Relaxed crystal structures

Zr8Os (R-3), no spin, relaxed in r2SCAN:
{"group": "R-3", "cell": {"a": 8.648, "c": 9.177}, "sites": [["Os", "3a", 0, 0, 0], ["Zr", "6c", 0, 0, 0.3111], ["Zr", "18f", 0.3035, -0.0091, 0.0985]]}

Zr6Ti2Re (R-3), relaxed in r2SCAN:
{"group": "R-3", "cell": {"a": 8.321, "c": 9.495}, "sites": [["Re", "3a", 0, 0, 0], ["Ti", "6c", 0, 0, 0.2779], ["Zr", "18f", 0.3148, -0.0147, 0.0932]]}

Hf2Zr6Re (R-3), no spin, relaxed in r2SCAN:
{"group": "R-3", "cell": {"a": 8.639, "c": 9.154}, "sites": [["Re", "3a", 0, 0, 0], ["Hf", "6c", 0, 0, 0.3091], ["Zr", "18f", 0.3025, -0.01, 0.101]]}

Zr7NbMo (R3), relaxed in r2SCAN:
{"group": "R3", "cell": {"a": 8.537, "c": 9.31}, "sites": [["Mo", "3a", 0, 0, 0], ["Nb", "3a", 0, 0, 0.2835], ["Zr", "3a", 0, 0, 0.6876], ["Zr", "9b", 0.3116, -0.0172, 0.0818], ["Zr", "9b", -0.3186, 0.0006, -0.1109]]}

ScZr7Ru (R3), relaxed in r2SCAN:
{"group": "R3", "cell": {"a": 8.674, "c": 9.148}, "sites": [["Ru", "3a", 0, 0, 0], ["Sc", "3a", 0, 0, 0.3188], ["Zr", "3a", 0, 0, 0.6894], ["Zr", "9b", 0.3031, -0.0081, 0.1051], ["Zr", "9b", -0.2956, 0.0106, -0.0929]]}

ScZr7Ru (P1), no spin, relaxed in r2SCAN:
{"group": "P1", "cell": {"a": 5.985, "b": 5.778, "c": 5.844, "alpha": 96.37, "beta": 96.94, "gamma": 93.16}, "sites": [["Ru", "1a", 0, 0, 0], ["Sc", "1a", 0.3166, 0.3084, 0.3328], ["Zr", "1a", 0.6998, 0.6964, 0.6802], ["Zr", "1a", 0.4304, 0.7741, 0.1219], ["Zr", "1a", 0.0981, 0.3875, 0.8037], ["Zr", "1a", 0.8017, 0.127, 0.3976], ["Zr", "1a", 0.5897, 0.2302, 0.8899], ["Zr", "1a", 0.9133, 0.6203, 0.206], ["Zr", "1a", 0.2121, 0.8762, 0.6168]]}

Zr8Re (R-3), no spin, relaxed in r2SCAN:
{"group": "R-3", "cell": {"a": 8.671, "c": 9.219}, "sites": [["Zr", "6c", 0, 0, 0.3079], ["Zr", "18f", 0.0088, 0.3124, 0.0983], ["Re", "3a", 0, 0, 0]]}

Zr5Mo (C2/m), relaxed in r2SCAN:
{"group": "C2/m", "cell": {"a": 10.751, "b": 4.897, "c": 6.097, "beta": 125.69}, "sites": [["Mo", "2a", 0, 0, 0], ["Zr", "2c", 0, 0, 0.5], ["Zr", "4i", 0.3538, 0, 0.0123], ["Zr", "4i", 0.2934, 0, 0.4393]]}

Zr8Tc (C2/m), relaxed in r2SCAN:
{"group": "C2/m", "cell": {"a": 11.487, "b": 3.333, "c": 10.86, "beta": 105.74}, "sites": [["Zr", "4i", 0.019, 0, 0.356], ["Zr", "4i", 0.3116, 0, 0.4105], ["Zr", "4i", 0.3466, 0, 0.1113], ["Zr", "4i", 0.3614, 0, 0.8212], ["Tc", "2a", 0, 0, 0]]}

Zr8Tc (P-1), no spin, relaxed in r2SCAN:
{"group": "P-1", "cell": {"a": 5.935, "b": 5.807, "c": 5.864, "alpha": 95.81, "beta": 96.33, "gamma": 93.58}, "sites": [["Tc", "1a", 0, 0, 0], ["Zr", "2i", 0.3066, 0.3056, 0.3189], ["Zr", "2i", 0.4146, 0.7755, 0.1112], ["Zr", "2i", 0.098, 0.3902, 0.7947], ["Zr", "2i", 0.7909, 0.1208, 0.3977]]}

Zr8Tc (C2/m), relaxed in r2SCAN:
{"group": "C2/m", "cell": {"a": 11.463, "b": 3.325, "c": 21.821, "beta": 106.03}, "sites": [["Tc", "4i", 0.8199, 0, 0.1312], ["Zr", "4i", 0.4768, 0, 0.0814], ["Zr", "4i", 0.1796, 0, 0.0392], ["Zr", "4i", 0.1709, 0, 0.1875], ["Zr", "4i", 0.4616, 0, 0.2228], ["Zr", "4i", 0.845, 0, 0.3112], ["Zr", "4i", 0.1338, 0, 0.3371], ["Zr", "4i", 0.5196, 0, 0.4293], ["Zr", "4i", 0.8064, 0, 0.4535]]}

Zr8Tc (R32), relaxed in r2SCAN:
{"group": "R32", "cell": {"a": 8.704, "c": 9.107}, "sites": [["Tc", "3a", 0, 0, 0], ["Zr", "6c", 0, 0, 0.3106], ["Zr", "9d", 0.3068, 0, 0], ["Zr", "9e", 0.6726, 0, 0.5]]}

Zr8Re (C2/m), relaxed in r2SCAN:
{"group": "C2/m", "cell": {"a": 11.457, "b": 3.33, "c": 21.855, "beta": 105.89}, "sites": [["Re", "4i", 0.8181, 0, 0.1312], ["Zr", "4i", 0.4754, 0, 0.0831], ["Zr", "4i", 0.1769, 0, 0.038], ["Zr", "4i", 0.1716, 0, 0.1875], ["Zr", "4i", 0.462, 0, 0.224], ["Zr", "4i", 0.8457, 0, 0.3118], ["Zr", "4i", 0.1344, 0, 0.3377], ["Zr", "4i", 0.5196, 0, 0.4294], ["Zr", "4i", 0.8066, 0, 0.4536]]}

Zr8Re (C2/m), relaxed in r2SCAN:
{"group": "C2/m", "cell": {"a": 15.538, "b": 4.998, "c": 5.787, "beta": 117.19}, "sites": [["Re", "2a", 0, 0, 0], ["Zr", "4i", 0.3179, 0, 0.0026], ["Zr", "4i", 0.9072, 0, 0.2937], ["Zr", "4i", 0.1981, 0, 0.3389], ["Zr", "4i", 0.5528, 0, 0.3179]]}
